Relaxed structures from a DFT study of these cases:
- the reaction N-H* + HfCp2Me2 → N-Hf(C5H5)Me2* + CpH (HfCp2Me2 = bis(cyclopentadienyl)dimethylhafnium) on amorphous Si3N4 with 4.3 NH2 and 4.3 NH per nm²
- the reaction N-H* + HfCp2Me2 → N-Hf(C5H5)2Me* + CH4 (HfCp2Me2 = bis(cyclopentadienyl)dimethylhafnium) on amorphous Si3N4 with 4.3 NH2 and 4.3 NH per nm²
- bis(cyclopentadienyl)dimethylhafnium adsorbed on amorphous Si3N4 with 4.3 NH2 and 4.3 NH per nm²

They can include metastable forms and reference structures, such as a clean host or a free molecule. Learned potentials proposed many of the starting structures, and made any amorphous part.

A slab (C12H44HfN46Si31), relaxed in r2SCAN+rVV10 with the first 39 atoms held:
134
Lattice="10.7284 0 0 0.5929 10.8538 0 0 0 30" pbc="T T F"
H 2.188 4.547 6
H 5.754 2.33 6.18
H 10.494 4.26 6.169
H 3.997 7.335 6.398
H 6.981 8.052 6.418
H 3.483 2.948 6.589
H 6.258 10.457 6.727
H 5.228 4.858 6.786
Si 1.007 4.578 6.898
H 1.956 8.568 7.009
H 10.335 1.802 7.178
N 3.734 6.919 7.282
Si 5.192 1.868 7.478
N 3.711 2.662 7.536
N 8.811 6.255 7.483
H 2.967 10.382 7.474
N 5.474 0.144 7.553
H 8.732 0.884 7.606
H 11.187 8.916 7.608
N 0.959 6.191 7.706
Si 7.428 7.49 7.714
N 8.138 0.096 7.828
Si 4.791 5.75 7.882
Si 2.231 7.385 7.867
N 10.335 8.554 8.019
N 1.193 3.546 8.276
Si 10.277 6.88 8.401
N 3.258 10.443 8.433
Si 10.619 2.415 8.501
N 6.178 6.616 8.522
Si 6.696 0.455 8.708
N 6.376 2.136 8.84
Si 2.89 3.427 8.774
Si 9.291 9.658 8.783
Si 8.696 4.95 8.914
N 7.897 8.588 8.904
N 9.094 3.269 8.985
N 3.942 4.813 9.137
N 2.371 7.853 9.543
Si 2.265 0.795 9.616
N 0.544 1.138 9.556
Si 3.487 9.26 9.63
Si 7.495 3.03 9.837
N 9.8 5.963 9.788
N 7.274 4.741 9.893
N 3.073 2.265 10.004
N 4.98 8.623 9.998
Si 6.637 8.919 10.039
Si 6.424 6.202 10.218
N 7.102 10.533 10.342
N 9.647 10.533 10.305
Si 3.917 5.096 10.822
N 3.432 10.56 10.807
Si 10.528 0.269 10.889
Si 1.965 7.068 11.099
N 7.027 7.595 11.107
N 5.011 6.28 11.248
N 2.292 5.343 11.267
N 7.782 2.458 11.458
Si 10.034 5.747 11.45
Si 8.431 10.345 11.501
Si 3.648 2.447 11.63
N 4.626 3.791 11.602
Si 4.707 7.942 11.618
N 0.973 9.683 11.598
N 10.522 4.113 11.824
N 0.384 7.053 11.758
N 3.035 7.993 12.139
N 4.739 1.268 12.246
N 10.476 1.357 12.257
Si 9.429 2.773 12.269
N 8.975 8.87 12.339
Si 4.379 10.703 12.265
Si 1.457 4.261 12.388
Si 10.644 8.581 12.409
Si 6.448 1.767 12.54
H 5.112 4.019 12.462
N 8.723 6.033 12.514
Si 7.929 7.528 12.543
N 2.219 2.697 12.6
N 5.254 9.275 12.595
Si 2.147 9.37 12.833
N 7.385 0.384 12.897
Si 1.258 1.389 13.226
H 8.587 5.344 13.245
N 2.943 10.834 13.314
H 5.816 9.128 13.43
H 7.834 10.653 13.707
N 6.196 2.852 13.84
N 8.998 3.2 13.903
N 1.58 4.993 13.946
N 0.857 8.825 13.867
H 1.225 5.936 14.033
N 7.101 7.746 14.04
H 6.902 3.492 14.167
H 6.424 7.053 14.34
H 8.548 2.443 14.406
H 5.382 2.766 14.424
H 9.845 3.421 14.418
H 4.387 5.033 14.454
H 1.286 4.429 14.733
H 0.926 8.203 14.66
N 0.725 1.77 14.828
H 7.71 7.951 14.822
H 3.214 7.356 14.909
H 10.629 1.241 15.089
C 4.688 5.735 15.216
H 1.43 1.601 15.536
H 3.193 3.1 15.482
C 4.059 6.976 15.46
H 6.441 4.769 16.22
C 5.752 5.597 16.151
H 1.108 6.33 16.375
C 4.72 7.601 16.539
C 3.179 3.213 16.557
H 1.05 3.728 16.962
C 5.769 6.755 16.962
H 4.45 8.546 16.985
H 5.289 2.804 17.157
C 2.046 3.548 17.336
C 1.67 6.562 17.287
H 1.812 7.648 17.312
C 4.282 3.071 17.439
Hf 3.639 5.49 17.448
H 6.444 6.945 17.783
H 1.024 6.291 18.131
C 2.45 3.626 18.686
C 3.828 3.327 18.751
H 1.822 3.901 19.52
C 4.179 6.261 19.48
H 4.226 7.356 19.47
H 4.432 3.32 19.645
H 5.143 5.908 19.863
H 3.423 5.966 20.215

A slab (C12H44HfN46Si31), relaxed in r2SCAN+rVV10 with the first 39 atoms held:
134
Lattice="10.7284 0 0 0.5929 10.8538 0 0 0 30" pbc="T T F"
H 2.188 4.547 6
H 5.754 2.33 6.18
H 10.494 4.26 6.169
H 3.997 7.335 6.398
H 6.981 8.052 6.418
H 3.483 2.948 6.589
H 6.258 10.457 6.727
H 5.228 4.858 6.786
Si 1.007 4.578 6.898
H 1.956 8.568 7.009
H 10.335 1.802 7.178
N 3.734 6.919 7.282
Si 5.192 1.868 7.478
N 3.711 2.662 7.536
N 8.811 6.255 7.483
H 2.967 10.382 7.474
N 5.474 0.144 7.553
H 8.732 0.884 7.606
H 11.187 8.916 7.608
N 0.959 6.191 7.706
Si 7.428 7.49 7.714
N 8.138 0.096 7.828
Si 4.791 5.75 7.882
Si 2.231 7.385 7.867
N 10.335 8.554 8.019
N 1.193 3.546 8.276
Si 10.277 6.88 8.401
N 3.258 10.443 8.433
Si 10.619 2.415 8.501
N 6.178 6.616 8.522
Si 6.696 0.455 8.708
N 6.376 2.136 8.84
Si 2.89 3.427 8.774
Si 9.291 9.658 8.783
Si 8.696 4.95 8.914
N 7.897 8.588 8.904
N 9.094 3.269 8.985
N 3.942 4.813 9.137
N 2.371 7.853 9.543
Si 2.264 0.794 9.616
N 0.543 1.14 9.56
Si 3.486 9.26 9.629
Si 7.496 3.029 9.838
N 9.798 5.965 9.788
N 7.276 4.741 9.895
N 3.075 2.262 10
N 4.98 8.624 9.999
Si 6.638 8.918 10.04
Si 6.423 6.201 10.218
N 7.103 10.532 10.342
N 9.647 10.532 10.308
Si 3.919 5.095 10.822
N 3.429 10.558 10.808
Si 10.528 0.271 10.893
Si 1.966 7.065 11.099
N 7.027 7.594 11.108
N 5.011 6.281 11.248
N 2.292 5.341 11.262
Si 10.031 5.745 11.449
N 7.786 2.454 11.457
Si 8.429 10.344 11.502
Si 3.654 2.446 11.624
N 4.631 3.79 11.595
Si 4.706 7.942 11.619
N 0.97 9.682 11.599
N 10.519 4.11 11.816
N 0.385 7.049 11.762
N 3.034 7.991 12.14
N 4.74 1.266 12.241
N 10.481 1.355 12.268
Si 9.431 2.77 12.271
N 8.972 8.867 12.344
Si 4.378 10.703 12.266
Si 1.455 4.256 12.378
Si 10.642 8.578 12.407
Si 6.448 1.765 12.539
H 5.124 4.003 12.456
N 8.727 6.034 12.521
Si 7.925 7.525 12.548
N 2.223 2.699 12.587
N 5.253 9.275 12.596
Si 2.148 9.37 12.828
N 7.384 0.382 12.898
Si 1.268 1.398 13.23
H 8.573 5.334 13.238
N 2.941 10.833 13.314
H 5.805 9.126 13.436
H 7.833 10.651 13.709
N 6.194 2.868 13.819
N 9.008 3.198 13.907
N 1.556 4.984 13.941
N 0.857 8.823 13.867
H 1.091 5.877 14.035
N 7.089 7.734 14.046
H 6.928 3.471 14.155
H 6.422 7.03 14.343
H 8.574 2.435 14.417
H 9.858 3.43 14.413
H 4.407 4.996 14.365
H 5.419 2.742 14.451
H 0.949 8.157 14.62
H 1.329 4.375 14.717
N 0.78 1.819 14.841
H 7.701 7.934 14.828
H 3.168 7.225 15.041
H 10.739 1.249 15.173
C 4.695 5.634 15.186
H 1.548 1.712 15.496
H 3.306 3.063 15.489
C 4.014 6.811 15.565
H 6.449 4.602 16.107
C 5.759 5.433 16.1
H 1.019 6.492 16.246
C 3.636 3.094 16.534
H 4.669 2.721 16.559
C 4.657 7.34 16.713
H 0.779 3.881 16.83
C 5.739 6.491 17.037
H 3.025 2.387 17.105
C 1.297 6.022 17.176
H 4.383 8.245 17.233
Hf 3.63 5.165 17.414
C 1.156 4.651 17.487
H 6.414 6.61 17.87
C 1.853 6.675 18.306
H 2.071 7.728 18.385
C 1.631 4.455 18.802
H 5.834 4.214 18.892
C 4.869 4.627 19.204
H 1.697 3.508 19.316
C 2.052 5.703 19.311
H 4.357 3.865 19.802
H 5.087 5.463 19.878
H 2.481 5.875 20.286

A slab (C12H44HfN46Si31), relaxed in r2SCAN+rVV10 with the first 39 atoms held:
134
Lattice="10.7284 0 0 0.5929 10.8538 0 0 0 30" pbc="T T F"
H 2.188 4.547 6
H 5.754 2.33 6.18
H 10.494 4.26 6.169
H 3.997 7.335 6.398
H 6.981 8.052 6.418
H 3.483 2.948 6.589
H 6.258 10.457 6.727
H 5.228 4.858 6.786
Si 1.007 4.578 6.898
H 1.956 8.568 7.009
H 10.335 1.802 7.178
N 3.734 6.919 7.282
Si 5.192 1.868 7.478
N 3.711 2.662 7.536
N 8.811 6.255 7.483
H 2.967 10.382 7.474
N 5.474 0.144 7.553
H 8.732 0.884 7.606
H 11.187 8.916 7.608
N 0.959 6.191 7.706
Si 7.428 7.49 7.714
N 8.138 0.096 7.828
Si 4.791 5.75 7.882
Si 2.231 7.385 7.867
N 10.335 8.554 8.019
N 1.193 3.546 8.276
Si 10.277 6.88 8.401
N 3.258 10.443 8.433
Si 10.619 2.415 8.501
N 6.178 6.616 8.522
Si 6.696 0.455 8.708
N 6.376 2.136 8.84
Si 2.89 3.427 8.774
Si 9.291 9.658 8.783
Si 8.696 4.95 8.914
N 7.897 8.588 8.904
N 9.094 3.269 8.985
N 3.942 4.813 9.137
N 2.371 7.853 9.543
Si 2.264 0.795 9.618
N 0.542 1.138 9.558
Si 3.488 9.26 9.628
Si 7.497 3.028 9.837
N 9.793 5.972 9.786
N 7.275 4.74 9.894
N 3.067 2.267 10.009
N 4.98 8.622 9.998
Si 6.638 8.918 10.04
Si 6.424 6.2 10.218
N 7.103 10.532 10.343
N 9.648 10.531 10.309
Si 3.919 5.092 10.823
N 3.433 10.557 10.806
Si 10.529 0.271 10.893
Si 1.967 7.06 11.098
N 7.027 7.593 11.107
N 5.012 6.278 11.248
N 2.293 5.335 11.267
Si 10.027 5.747 11.443
N 7.79 2.452 11.456
Si 8.43 10.343 11.503
Si 3.647 2.448 11.637
N 4.627 3.789 11.603
Si 4.709 7.94 11.617
N 0.972 9.68 11.598
N 10.516 4.11 11.786
N 0.386 7.046 11.762
N 3.036 7.984 12.143
N 4.742 1.269 12.247
N 10.483 1.356 12.266
Si 9.436 2.774 12.271
N 8.973 8.866 12.345
Si 4.383 10.703 12.264
Si 1.432 4.25 12.378
Si 10.643 8.577 12.406
Si 6.455 1.768 12.538
H 5.144 3.994 12.453
N 8.72 6.028 12.512
Si 7.926 7.523 12.546
N 2.22 2.705 12.615
N 5.258 9.273 12.592
Si 2.151 9.369 12.827
N 7.387 0.382 12.899
Si 1.262 1.389 13.246
H 8.596 5.345 13.251
N 2.949 10.829 13.31
H 5.801 9.121 13.437
H 7.832 10.651 13.71
N 6.216 2.892 13.806
N 9.048 3.233 13.905
N 0.858 8.823 13.865
N 1.342 4.943 13.961
H 1.259 5.951 13.978
N 7.095 7.729 14.049
H 6.999 3.432 14.146
H 4.52 4.99 14.343
H 9.895 3.585 14.352
H 6.445 7.014 14.354
H 8.712 2.465 14.475
H 5.496 2.715 14.49
H 2.043 4.636 14.62
H 0.934 8.174 14.634
H 7.707 7.948 14.824
N 0.75 1.726 14.859
H 3.141 7.18 14.992
H 10.702 1.141 15.145
C 4.714 5.629 15.191
H 3.348 2.966 15.416
H 1.499 1.6 15.53
C 3.972 6.776 15.55
C 5.751 5.466 16.142
H 6.475 4.665 16.163
H 1 6.51 16.245
H 4.707 2.741 16.515
C 3.657 3.061 16.463
H 0.781 3.874 16.583
C 4.55 7.323 16.724
H 3.075 2.336 17.042
C 1.263 5.971 17.142
C 5.656 6.517 17.08
H 4.221 8.215 17.235
C 1.122 4.578 17.329
Hf 3.588 5.109 17.393
H 6.298 6.66 17.935
C 1.777 6.531 18.34
H 1.981 7.576 18.517
C 1.553 4.277 18.641
H 5.793 4.202 18.899
H 1.608 3.291 19.077
C 4.803 4.565 19.195
C 1.946 5.479 19.269
H 4.307 3.764 19.755
H 4.967 5.387 19.902
H 2.336 5.572 20.27

A slab (C12H44HfN46Si31), relaxed in r2SCAN+rVV10 with the first 39 atoms held:
134
Lattice="10.7284 0 0 0.5929 10.8538 0 0 0 30" pbc="T T F"
H 2.188 4.547 6
H 5.754 2.33 6.18
H 10.494 4.26 6.169
H 3.997 7.335 6.398
H 6.981 8.052 6.418
H 3.483 2.948 6.589
H 6.258 10.457 6.727
H 5.228 4.858 6.786
Si 1.007 4.578 6.898
H 1.956 8.568 7.009
H 10.335 1.802 7.178
N 3.734 6.919 7.282
Si 5.192 1.868 7.478
N 3.711 2.662 7.536
N 8.811 6.255 7.483
H 2.967 10.382 7.474
N 5.474 0.144 7.553
H 8.732 0.884 7.606
H 11.187 8.916 7.608
N 0.959 6.191 7.706
Si 7.428 7.49 7.714
N 8.138 0.096 7.828
Si 4.791 5.75 7.882
Si 2.231 7.385 7.867
N 10.335 8.554 8.019
N 1.193 3.546 8.276
Si 10.277 6.88 8.401
N 3.258 10.443 8.433
Si 10.619 2.415 8.501
N 6.178 6.616 8.522
Si 6.696 0.455 8.708
N 6.376 2.136 8.84
Si 2.89 3.427 8.774
Si 9.291 9.658 8.783
Si 8.696 4.95 8.914
N 7.897 8.588 8.904
N 9.094 3.269 8.985
N 3.942 4.813 9.137
N 2.371 7.853 9.543
Si 2.252 0.8 9.609
N 0.534 1.137 9.557
Si 3.475 9.264 9.634
Si 7.495 3.031 9.841
N 9.801 5.958 9.791
N 7.271 4.743 9.887
N 3.074 2.26 9.992
N 4.981 8.659 10.047
Si 6.648 8.911 10.041
Si 6.425 6.2 10.219
N 7.103 10.525 10.347
N 9.646 10.515 10.308
Si 3.916 5.093 10.824
N 3.393 10.561 10.806
Si 10.521 0.265 10.896
Si 1.954 7.056 11.1
N 7.041 7.588 11.104
N 5.008 6.285 11.245
N 2.289 5.338 11.259
N 7.78 2.473 11.458
Si 10.034 5.732 11.458
Si 8.43 10.328 11.508
Si 3.653 2.44 11.615
N 4.63 3.79 11.605
Si 4.683 7.938 11.626
N 0.958 9.675 11.607
N 10.533 4.106 11.843
N 11.105 7.046 11.762
N 4.74 1.244 12.194
N 3.019 7.978 12.151
Si 4.359 10.706 12.242
N 10.477 1.348 12.268
Si 9.425 2.767 12.283
Si 1.474 4.254 12.401
Si 10.636 8.568 12.422
N 8.964 8.852 12.357
Si 6.449 1.753 12.54
H 5.059 4.027 12.493
N 8.719 6.01 12.526
Si 7.935 7.501 12.548
N 2.223 2.678 12.575
N 5.216 9.252 12.68
Si 2.131 9.364 12.836
N 7.385 0.374 12.872
Si 1.263 1.392 13.228
H 8.577 5.296 13.236
N 2.945 10.819 13.321
H 4.984 9.076 13.656
H 8.018 10.767 13.772
N 6.153 2.749 13.884
N 8.989 3.207 13.899
N 1.667 4.984 13.942
N 0.857 8.807 13.874
H 1.466 5.969 14.034
H 6.269 6.997 14.071
N 7.077 7.615 14.09
H 6.732 8.569 14.117
H 6.729 3.498 14.23
H 5.257 2.708 14.343
H 8.438 2.527 14.412
H 9.828 3.384 14.442
H 0.96 8.145 14.629
N 0.767 1.825 14.825
H 1.382 4.472 14.765
H 7.384 5.053 14.913
H 10.076 6.408 14.944
H 8.855 9.52 14.983
H 10.704 1.291 15.165
H 5.696 5.505 15.181
H 7.24 10.121 15.434
H 1.51 1.755 15.51
C 6.681 5.43 15.663
C 8.112 9.552 15.786
C 9.84 6.547 15.99
H 5.077 9.488 16.248
H 6.582 4.65 16.427
H 4.355 6.906 16.4
H 10.45 8.649 16.404
H 8.977 4.572 16.538
Hf 7.53 7.414 16.549
H 8.544 10.147 16.599
C 9.25 5.572 16.83
C 10.03 7.722 16.756
C 5.411 8.77 16.984
C 5.028 7.421 17.067
C 9.518 7.489 18.047
C 6.311 9.04 18.048
C 9.036 6.152 18.094
C 5.7 6.841 18.172
H 6.787 9.987 18.247
H 5.625 5.813 18.488
C 6.465 7.855 18.792
H 8.59 5.663 18.946
H 9.507 8.202 18.858
H 7.079 7.735 19.671

A slab (C12H44HfN46Si31), relaxed in r2SCAN+rVV10 with the first 39 atoms held:
134
Lattice="10.7284 0 0 0.5929 10.8538 0 0 0 30" pbc="T T F"
H 2.188 4.547 6
H 5.754 2.33 6.18
H 10.494 4.26 6.169
H 3.997 7.335 6.398
H 6.981 8.052 6.418
H 3.483 2.948 6.589
H 6.258 10.457 6.727
H 5.228 4.858 6.786
Si 1.007 4.578 6.898
H 1.956 8.568 7.009
H 10.335 1.802 7.178
N 3.734 6.919 7.282
Si 5.192 1.868 7.478
N 3.711 2.662 7.536
N 8.811 6.255 7.483
H 2.967 10.382 7.474
N 5.474 0.144 7.553
H 8.732 0.884 7.606
H 11.187 8.916 7.608
N 0.959 6.191 7.706
Si 7.428 7.49 7.714
N 8.138 0.096 7.828
Si 4.791 5.75 7.882
Si 2.231 7.385 7.867
N 10.335 8.554 8.019
N 1.193 3.546 8.276
Si 10.277 6.88 8.401
N 3.258 10.443 8.433
Si 10.619 2.415 8.501
N 6.178 6.616 8.522
Si 6.696 0.455 8.708
N 6.376 2.136 8.84
Si 2.89 3.427 8.774
Si 9.291 9.658 8.783
Si 8.696 4.95 8.914
N 7.897 8.588 8.904
N 9.094 3.269 8.985
N 3.942 4.813 9.137
N 2.371 7.853 9.543
Si 2.261 0.795 9.616
N 0.54 1.14 9.563
Si 3.485 9.26 9.629
Si 7.495 3.029 9.839
N 9.801 5.963 9.787
N 7.274 4.741 9.893
N 3.079 2.26 9.997
N 4.979 8.624 9.993
Si 6.637 8.919 10.038
Si 6.424 6.2 10.217
N 7.102 10.531 10.344
N 9.644 10.525 10.313
Si 3.917 5.096 10.821
N 3.423 10.558 10.81
Si 10.523 0.271 10.897
Si 1.965 7.065 11.098
N 7.025 7.595 11.107
N 5.011 6.281 11.247
N 2.291 5.342 11.261
Si 10.037 5.742 11.448
N 7.784 2.459 11.46
Si 8.426 10.337 11.508
Si 3.655 2.447 11.621
N 4.634 3.792 11.597
Si 4.709 7.944 11.612
N 0.964 9.684 11.607
N 10.526 4.109 11.819
N 0.385 7.051 11.759
N 3.037 7.994 12.134
N 4.74 1.268 12.241
N 10.477 1.356 12.273
Si 9.43 2.776 12.277
Si 4.379 10.706 12.262
Si 1.462 4.257 12.386
Si 10.64 8.573 12.418
N 8.966 8.861 12.362
Si 6.449 1.772 12.547
H 5.077 4.037 12.475
N 8.729 6.026 12.513
Si 7.922 7.511 12.548
N 2.225 2.694 12.58
N 5.255 9.278 12.588
Si 2.146 9.366 12.826
N 7.382 0.384 12.896
Si 1.265 1.403 13.229
H 8.581 5.324 13.231
N 2.942 10.83 13.323
H 5.837 9.136 13.409
H 7.866 10.675 13.727
N 6.194 2.828 13.866
N 8.995 3.223 13.899
N 1.586 4.977 13.945
N 0.867 8.805 13.872
N 7.058 7.682 14.035
H 1.161 5.887 14.061
H 6.862 3.513 14.178
H 6.32 7.032 14.284
H 8.526 2.493 14.424
H 5.316 2.83 14.359
H 9.832 3.468 14.42
H 3.254 6.8 14.634
H 0.983 8.123 14.609
H 1.358 4.388 14.735
N 0.778 1.852 14.825
H 7.628 7.847 14.853
H 10.711 1.342 15.187
H 4.136 9.282 15.215
H 1.519 1.796 15.514
C 3.894 7.082 15.457
C 4.36 8.38 15.766
H 1.971 10.213 15.903
H 0.667 6.498 16.202
C 4.42 6.192 16.425
H 4.213 5.133 16.478
C 5.17 8.29 16.926
C 1.872 9.947 16.946
H 1.693 5.288 16.959
H 10.67 8.849 16.976
C 1.269 6.288 17.092
C 5.216 6.932 17.324
H 5.676 9.111 17.413
C 0.795 9.23 17.514
Hf 2.854 7.778 17.657
H 0.562 6.243 17.931
H 3.717 10.786 17.878
C 2.79 10.243 17.987
H 5.741 6.54 18.181
C 1.053 9.068 18.892
C 2.282 9.7 19.187
H 3.612 5.804 19.505
C 3.329 6.855 19.643
H 11.167 8.525 19.594
H 4.152 7.333 20.185
H 2.759 9.733 20.154
H 2.457 6.879 20.304

A slab (C12H44HfN46Si31), relaxed in r2SCAN+rVV10 with the first 39 atoms held:
134
Lattice="10.7284 0 0 0.5929 10.8538 0 0 0 30" pbc="T T F"
H 2.188 4.547 6
H 5.754 2.33 6.18
H 10.494 4.26 6.169
H 3.997 7.335 6.398
H 6.981 8.052 6.418
H 3.483 2.948 6.589
H 6.258 10.457 6.727
H 5.228 4.858 6.786
Si 1.007 4.578 6.898
H 1.956 8.568 7.009
H 10.335 1.802 7.178
N 3.734 6.919 7.282
Si 5.192 1.868 7.478
N 3.711 2.662 7.536
N 8.811 6.255 7.483
H 2.967 10.382 7.474
N 5.474 0.144 7.553
H 8.732 0.884 7.606
H 11.187 8.916 7.608
N 0.959 6.191 7.706
Si 7.428 7.49 7.714
N 8.138 0.096 7.828
Si 4.791 5.75 7.882
Si 2.231 7.385 7.867
N 10.335 8.554 8.019
N 1.193 3.546 8.276
Si 10.277 6.88 8.401
N 3.258 10.443 8.433
Si 10.619 2.415 8.501
N 6.178 6.616 8.522
Si 6.696 0.455 8.708
N 6.376 2.136 8.84
Si 2.89 3.427 8.774
Si 9.291 9.658 8.783
Si 8.696 4.95 8.914
N 7.897 8.588 8.904
N 9.094 3.269 8.985
N 3.942 4.813 9.137
N 2.371 7.853 9.543
Si 2.252 0.8 9.609
N 0.531 1.132 9.556
Si 3.476 9.264 9.635
Si 7.498 3.03 9.836
N 9.806 5.958 9.784
N 7.268 4.739 9.88
N 3.07 2.262 9.997
N 4.982 8.657 10.046
Si 6.648 8.91 10.039
Si 6.425 6.198 10.218
N 9.642 10.507 10.319
N 7.1 10.524 10.352
Si 3.914 5.098 10.826
N 3.404 10.565 10.804
Si 10.524 0.259 10.899
Si 1.951 7.063 11.111
N 7.049 7.588 11.092
N 5.009 6.289 11.245
N 2.287 5.343 11.272
Si 10.034 5.727 11.444
N 7.793 2.459 11.452
Si 8.425 10.327 11.515
Si 3.652 2.449 11.62
N 4.63 3.794 11.596
Si 4.683 7.941 11.629
N 0.957 9.67 11.609
N 10.533 4.104 11.827
N 11.096 7.045 11.777
N 3.022 7.989 12.149
N 4.748 1.258 12.214
Si 4.371 10.708 12.241
N 10.489 1.347 12.268
Si 9.441 2.766 12.278
Si 1.465 4.259 12.413
Si 10.63 8.571 12.441
N 8.944 8.853 12.398
Si 6.456 1.773 12.529
H 5.083 4.013 12.479
N 8.679 5.966 12.46
Si 7.929 7.474 12.539
N 2.23 2.69 12.591
N 5.229 9.254 12.684
Si 2.135 9.369 12.84
N 7.4 0.396 12.892
Si 1.274 1.391 13.235
H 8.657 5.353 13.267
N 2.957 10.823 13.313
H 4.947 9.075 13.65
H 7.881 10.687 13.721
N 6.201 2.887 13.802
N 9.021 3.169 13.919
N 0.861 8.833 13.883
N 1.57 4.948 13.982
H 6.432 6.622 14.086
N 7.058 7.426 14.074
H 6.444 8.227 14.126
H 6.981 3.424 14.153
H 1.089 5.819 14.164
H 8.637 2.386 14.439
H 9.857 3.461 14.417
H 5.453 2.746 14.462
H 0.956 8.174 14.642
H 1.42 4.303 14.747
H 9.705 7.391 14.731
N 0.792 1.788 14.846
H 10.715 1.268 15.175
H 9.319 5.741 15.204
H 9.421 9.682 15.23
H 4.711 7.208 15.445
H 6.823 10.437 15.412
H 1.538 1.649 15.517
H 5.069 8.936 15.534
C 9.416 6.765 15.576
C 5.222 7.974 16.045
H 7.013 4.405 16.128
C 8.8 9.672 16.116
C 7.448 10.057 16.208
H 10.258 6.767 16.282
Hf 7.487 7.548 16.602
C 7.069 5.063 16.982
H 4.641 8.064 16.971
H 4.965 5.712 17.268
C 9.201 9.207 17.392
H 9.235 5.004 17.491
C 7.009 9.837 17.537
C 5.994 5.747 17.584
H 10.178 8.823 17.644
C 8.247 5.376 17.704
H 6.015 10.018 17.912
C 8.102 9.334 18.271
C 6.508 6.525 18.645
C 7.905 6.275 18.727
H 5.934 7.174 19.289
H 8.092 9.082 19.319
H 8.587 6.692 19.452

A slab (C11H40HfN46Si31), relaxed in r2SCAN+rVV10 with the first 39 atoms held:
129
Lattice="10.7284 0 0 0.5929 10.8538 0 0 0 30" pbc="T T F"
H 2.188 4.547 6
H 5.754 2.33 6.18
H 10.494 4.26 6.169
H 3.997 7.335 6.398
H 6.981 8.052 6.418
H 3.483 2.948 6.589
H 6.258 10.457 6.727
H 5.228 4.858 6.786
Si 1.007 4.578 6.898
H 1.956 8.568 7.009
H 10.335 1.802 7.178
N 3.734 6.919 7.282
Si 5.192 1.868 7.478
N 3.711 2.662 7.536
N 8.811 6.255 7.483
H 2.967 10.382 7.474
N 5.474 0.144 7.553
H 8.732 0.884 7.606
H 11.187 8.916 7.608
N 0.959 6.191 7.706
Si 7.428 7.49 7.714
N 8.138 0.096 7.828
Si 4.791 5.75 7.882
Si 2.231 7.385 7.867
N 10.335 8.554 8.019
N 1.193 3.546 8.276
Si 10.277 6.88 8.401
N 3.258 10.443 8.433
Si 10.619 2.415 8.501
N 6.178 6.616 8.522
Si 6.696 0.455 8.708
N 6.376 2.136 8.84
Si 2.89 3.427 8.774
Si 9.291 9.658 8.783
Si 8.696 4.95 8.914
N 7.897 8.588 8.904
N 9.094 3.269 8.985
N 3.942 4.813 9.137
N 2.371 7.853 9.543
Si 2.252 0.797 9.608
N 0.532 1.141 9.563
Si 3.473 9.261 9.632
Si 7.492 3.033 9.843
N 9.795 5.97 9.791
N 7.277 4.75 9.9
N 3.071 2.263 9.996
N 4.978 8.64 9.974
Si 6.629 8.93 10.015
Si 6.415 6.207 10.223
N 7.104 10.533 10.342
N 9.649 10.511 10.308
Si 3.916 5.087 10.821
N 3.393 10.562 10.803
Si 10.523 0.262 10.898
Si 1.993 7.074 11.109
N 4.999 6.277 11.228
N 6.946 7.643 11.16
N 2.298 5.346 11.272
N 7.773 2.458 11.464
Si 10.041 5.752 11.455
Si 8.434 10.293 11.496
Si 3.64 2.445 11.622
N 4.633 3.784 11.609
Si 4.773 7.953 11.606
N 0.964 9.675 11.607
N 10.525 4.115 11.825
N 0.407 7.045 11.762
N 3.077 8.02 12.133
N 4.72 1.249 12.216
N 10.457 1.351 12.273
Si 9.423 2.782 12.273
N 8.972 8.826 12.343
Si 4.326 10.711 12.259
Si 1.462 4.27 12.399
Si 10.646 8.559 12.414
Si 6.428 1.743 12.525
H 5.037 4.043 12.502
N 8.737 6.043 12.526
N 2.209 2.695 12.58
Si 7.888 7.502 12.609
N 5.21 9.293 12.664
Si 2.144 9.364 12.838
N 7.283 0.294 12.86
H 6.171 9.55 12.86
Si 1.247 1.405 13.229
H 8.506 5.287 13.165
N 2.916 10.842 13.319
H 8.081 10.793 13.78
N 6.202 2.737 13.888
N 8.989 3.239 13.888
H 6.026 7.818 13.883
N 0.866 8.808 13.868
N 1.606 4.993 13.952
H 1.334 5.959 14.063
N 6.987 7.544 14.066
H 6.783 3.512 14.155
H 8.446 2.572 14.422
H 5.333 2.699 14.393
H 9.826 3.451 14.423
H 0.95 8.192 14.662
N 0.763 1.847 14.832
H 1.363 4.438 14.76
H 9.806 6.534 14.913
H 10.702 1.315 15.176
H 3.992 7.196 15.167
H 5.037 9.659 15.174
H 9.456 9.174 15.251
H 1.516 1.746 15.502
H 7.496 4.612 15.674
H 5.74 4.875 15.72
C 9.5 7.026 15.827
C 4.514 7.663 15.993
C 9.289 8.417 16.002
C 5.073 8.962 15.997
Hf 7.028 7.348 16.126
C 6.687 5.121 16.209
C 9.177 6.381 17.041
H 6.654 4.697 17.219
H 9.221 5.32 17.225
C 5.703 9.164 17.244
C 4.778 7.072 17.251
C 8.83 8.624 17.318
H 4.483 6.082 17.558
H 6.207 10.065 17.556
H 8.589 9.577 17.762
C 8.752 7.363 17.961
C 5.513 7.995 18.025
H 8.435 7.185 18.977
H 5.868 7.839 19.033
